Relaxed structures: P63/mmc LiNbO2(0001) on Pnnm RuSb2(010)

8 cells of LiNbO2(0001) on 3 of RuSb2(010), with [11-20] along [100]; the film is strained by +2.9% and −4.3% in the plane and +0.5% along its normal. The learned potential PET-MAD placed the film on the substrate, for up to three pairs of terminations. DFT then relaxed up to 6 Å on each side of the interface, with the rest of the substrate held and the rest of the film rigid, and the same atoms of each slab alone.

The interface (32 Li, 32 Nb, 64 O, 21 Ru and 42 Sb atoms), relaxed in r2SCAN+rVV10:
191
Lattice="0 5.9599 0 -9.6037 0 0 0 0 57.6" pbc="T T F"
Sb -8.004 4.1 6.584
Sb -4.803 4.1 6.584
Sb -1.602 4.1 6.584
Ru -9.602 5.875 7.722
Ru -6.401 5.875 7.722
Ru -3.2 5.875 7.722
Sb -8 1.877 8.498
Sb -4.799 1.877 8.498
Sb -1.598 1.877 8.498
Sb -6.404 4.862 10.026
Sb -3.203 4.862 10.026
Sb -0.002 4.862 10.026
Ru -8.006 2.97 10.941
Ru -4.805 2.97 10.941
Ru -1.604 2.97 10.941
Sb -6.403 1.085 11.893
Sb -3.201 1.085 11.893
Sb 0 1.085 11.893
Sb -8.003 4.065 13.345
Sb -4.802 4.065 13.345
Sb -1.601 4.065 13.345
Ru -6.403 0 14.293
Ru -3.201 0 14.293
Ru 0 0 14.293
Sb -8.003 1.895 15.241
Sb -4.802 1.895 15.241
Sb -1.601 1.895 15.241
Sb -6.403 4.875 16.693
Sb -3.201 4.875 16.693
Sb 0 4.875 16.693
Ru -8.003 2.98 17.641
Ru -4.802 2.98 17.641
Ru -1.601 2.98 17.641
Sb -6.403 1.085 18.589
Sb -3.201 1.085 18.589
Sb 0 1.085 18.589
Sb -8.003 4.065 20.041
Sb -4.802 4.065 20.041
Sb -1.601 4.065 20.041
Ru -6.403 0 20.989
Ru -3.201 0 20.989
Ru 0 0 20.989
Sb -8.003 1.895 21.937
Sb -4.802 1.895 21.937
Sb -1.601 1.895 21.937
Sb -6.403 4.875 23.39
Sb -3.201 4.875 23.39
Sb 0 4.875 23.39
Ru -8.003 2.995 24.332
Ru -4.801 2.992 24.345
Ru -1.606 2.987 24.344
Sb -0.008 1.104 25.247
Sb -6.401 1.112 25.254
Sb -3.202 1.099 25.265
Sb -8.008 4.11 26.714
Sb -1.616 4.047 26.781
Sb -4.799 4.096 26.754
Ru -6.397 0.086 27.548
Ru -0.03 0.06 27.531
Ru -3.195 0.065 27.565
Sb -8.041 1.894 28.545
Sb -4.782 1.865 28.679
Sb -1.607 1.813 28.773
Li -6.609 1.436 30.945
Li -1.803 4.353 30.886
Li -4.231 5.894 30.896
Li -8.974 2.902 30.958
O -3.419 4.413 31.95
O -3.446 1.344 32.039
O -8.221 1.425 32.017
O -1.006 2.926 31.994
O -1.04 5.809 32.036
O -5.828 5.902 31.976
O -5.858 2.839 32.058
O -8.247 4.326 32.057
Nb -5.041 1.392 33.324
Nb -0.248 1.375 33.28
Nb -7.443 2.881 33.345
Nb -2.647 2.866 33.261
Nb -5.046 4.357 33.261
Nb -0.239 4.372 33.334
Nb -7.448 5.846 33.281
Nb -2.64 5.86 33.312
O -8.247 1.37 34.629
O -3.43 1.394 34.629
O -5.825 2.888 34.641
O -1.05 2.863 34.617
O -8.233 4.378 34.648
O -3.443 4.354 34.6
O -5.837 5.841 34.612
O -1.038 5.864 34.636
Li -6.669 1.374 35.9
Li -1.859 1.392 35.886
Li -9.075 2.864 35.901
Li -4.255 2.883 35.885
Li -6.654 4.371 35.891
Li -1.871 4.355 35.892
Li -4.267 5.847 35.89
Li -9.059 5.862 35.892
O -5.096 1.384 37.176
O -0.294 1.384 37.176
O -7.497 2.874 37.176
O -2.695 2.874 37.176
O -5.096 4.364 37.176
O -0.294 4.364 37.176
O -7.497 5.854 37.176
O -2.695 5.854 37.176
Nb -8.283 1.383 38.505
Nb -3.481 1.383 38.505
Nb -5.882 2.873 38.505
Nb -1.08 2.873 38.505
Nb -8.283 4.362 38.505
Nb -3.481 4.362 38.505
Nb -5.882 5.853 38.505
Nb -1.08 5.853 38.505
O -5.095 1.382 39.835
O -0.294 1.382 39.835
O -7.496 2.872 39.835
O -2.695 2.872 39.835
O -5.095 4.362 39.835
O -0.294 4.362 39.835
O -7.496 5.852 39.835
O -2.695 5.852 39.835
Li -6.682 1.383 41.109
Li -1.881 1.383 41.109
Li -9.083 2.873 41.109
Li -4.281 2.873 41.109
Li -6.682 4.363 41.109
Li -1.881 4.363 41.109
Li -9.083 5.853 41.109
Li -4.281 5.853 41.109
O -8.269 1.384 42.384
O -3.467 1.384 42.384
O -5.868 2.874 42.384
O -1.067 2.874 42.384
O -8.269 4.364 42.384
O -3.467 4.364 42.384
O -5.868 5.854 42.384
O -1.067 5.854 42.384
Nb -5.082 1.383 43.713
Nb -0.281 1.383 43.713
Nb -7.483 2.873 43.713
Nb -2.682 2.873 43.713
Nb -5.082 4.364 43.713
Nb -0.281 4.364 43.713
Nb -7.483 5.854 43.713
Nb -2.682 5.854 43.713
O -8.271 1.384 45.041
O -3.469 1.384 45.041
O -5.87 2.874 45.041
O -1.068 2.874 45.041
O -8.271 4.364 45.041
O -3.469 4.364 45.041
O -5.87 5.854 45.041
O -1.068 5.854 45.041
Li -6.696 1.379 46.318
Li -1.876 1.392 46.311
Li -9.097 2.869 46.318
Li -4.277 2.881 46.311
Li -6.678 4.372 46.311
Li -1.894 4.359 46.318
Li -4.295 5.849 46.318
Li -9.079 5.862 46.311
O -5.116 1.368 47.553
O -0.294 1.401 47.591
O -7.517 2.858 47.553
O -2.694 2.891 47.591
O -0.314 4.348 47.553
O -5.095 4.381 47.591
O -2.715 5.838 47.553
O -7.496 5.871 47.591
Nb -8.286 1.394 48.938
Nb -3.495 1.373 48.866
Nb -5.896 2.862 48.866
Nb -1.083 2.884 48.938
Nb -8.297 4.352 48.866
Nb -3.484 4.373 48.938
Nb -1.094 5.842 48.866
Nb -5.885 5.864 48.938
O -5.097 1.41 50.188
O -7.498 2.9 50.188
O -0.296 4.39 50.188
O -2.696 5.88 50.188
O -0.31 1.345 50.264
O -2.711 2.835 50.264
O -5.112 4.325 50.264
O -7.513 5.815 50.264
Li -1.946 1.342 51.102
Li -4.347 2.832 51.102
Li -6.748 4.322 51.102
Li -9.149 5.812 51.102

The strained slab of P63/mmc LiNbO2(0001) alone (32 Li, 32 Nb and 64 O atoms), relaxed in r2SCAN+rVV10:
128
Lattice="0 5.9599 0 -9.6037 0 0 0 0 33.6" pbc="T T F"
Li -6.599 1.417 6.758
Li -9 2.907 6.758
Li -1.797 4.397 6.757
Li -4.198 5.887 6.757
O -8.229 1.43 7.63
O -1.026 2.92 7.63
O -3.427 4.41 7.631
O -5.828 5.9 7.631
O -3.445 1.35 7.707
O -5.846 2.84 7.707
O -8.247 4.33 7.707
O -1.044 5.82 7.707
Nb -5.04 1.391 9.022
Nb -0.247 1.376 8.964
Nb -7.441 2.881 9.023
Nb -2.648 2.866 8.964
Nb -5.049 4.356 8.964
Nb -0.238 4.371 9.022
Nb -7.45 5.846 8.964
Nb -2.639 5.861 9.022
O -8.245 1.37 10.309
O -3.427 1.398 10.336
O -5.828 2.888 10.336
O -1.042 2.86 10.309
O -3.443 4.35 10.309
O -8.229 4.378 10.335
O -5.844 5.84 10.309
O -1.027 5.868 10.336
Li -6.668 1.375 11.606
Li -1.852 1.39 11.599
Li -9.069 2.862 11.606
Li -4.252 2.881 11.599
Li -6.654 4.371 11.599
Li -1.865 4.355 11.606
Li -4.267 5.845 11.606
Li -9.054 5.859 11.599
O -5.084 1.381 12.868
O -0.283 1.381 12.868
O -7.485 2.871 12.868
O -2.683 2.871 12.868
O -5.084 4.361 12.868
O -0.283 4.361 12.868
O -7.485 5.851 12.868
O -2.683 5.851 12.868
Nb -8.271 1.38 14.198
Nb -3.469 1.38 14.198
Nb -5.87 2.87 14.198
Nb -1.068 2.87 14.198
Nb -8.271 4.36 14.198
Nb -3.469 4.36 14.198
Nb -5.87 5.85 14.198
Nb -1.068 5.85 14.198
O -5.083 1.38 15.527
O -0.282 1.38 15.527
O -7.485 2.87 15.527
O -2.683 2.87 15.527
O -5.083 4.36 15.527
O -0.282 4.36 15.527
O -7.485 5.85 15.527
O -2.683 5.85 15.527
Li -6.67 1.381 16.802
Li -1.869 1.381 16.802
Li -9.071 2.87 16.802
Li -4.269 2.87 16.802
Li -6.67 4.36 16.802
Li -1.869 4.36 16.802
Li -9.071 5.85 16.802
Li -4.269 5.85 16.802
O -8.257 1.382 18.077
O -3.455 1.382 18.077
O -5.856 2.872 18.077
O -1.055 2.872 18.077
O -8.257 4.362 18.077
O -3.455 4.362 18.077
O -5.856 5.851 18.077
O -1.055 5.851 18.077
Nb -5.071 1.381 19.406
Nb -0.269 1.381 19.406
Nb -7.472 2.871 19.406
Nb -2.67 2.871 19.406
Nb -5.071 4.361 19.406
Nb -0.269 4.361 19.406
Nb -7.472 5.851 19.406
Nb -2.67 5.851 19.406
O -8.259 1.382 20.734
O -3.457 1.382 20.734
O -5.858 2.872 20.734
O -1.056 2.872 20.734
O -8.259 4.362 20.734
O -3.457 4.362 20.734
O -5.858 5.852 20.734
O -1.056 5.852 20.734
Li -6.684 1.377 22.011
Li -1.865 1.389 22.004
Li -9.085 2.867 22.011
Li -4.266 2.879 22.004
Li -6.666 4.369 22.004
Li -1.882 4.357 22.011
Li -4.283 5.847 22.011
Li -9.067 5.859 22.004
O -5.104 1.365 23.245
O -7.505 2.855 23.245
O -0.302 4.345 23.245
O -2.703 5.835 23.245
O -0.282 1.399 23.283
O -2.683 2.889 23.283
O -5.083 4.378 23.283
O -7.484 5.869 23.283
Nb -8.274 1.391 24.631
Nb -3.483 1.37 24.559
Nb -5.884 2.86 24.559
Nb -1.072 2.881 24.631
Nb -8.285 4.35 24.559
Nb -3.473 4.371 24.631
Nb -1.082 5.84 24.559
Nb -5.873 5.861 24.631
O -5.086 1.408 25.881
O -7.486 2.898 25.881
O -0.284 4.388 25.881
O -2.685 5.878 25.881
O -0.298 1.343 25.957
O -2.699 2.833 25.957
O -5.1 4.323 25.957
O -7.501 5.813 25.957
Li -1.934 1.339 26.795
Li -4.335 2.829 26.795
Li -6.736 4.319 26.795
Li -9.137 5.809 26.795
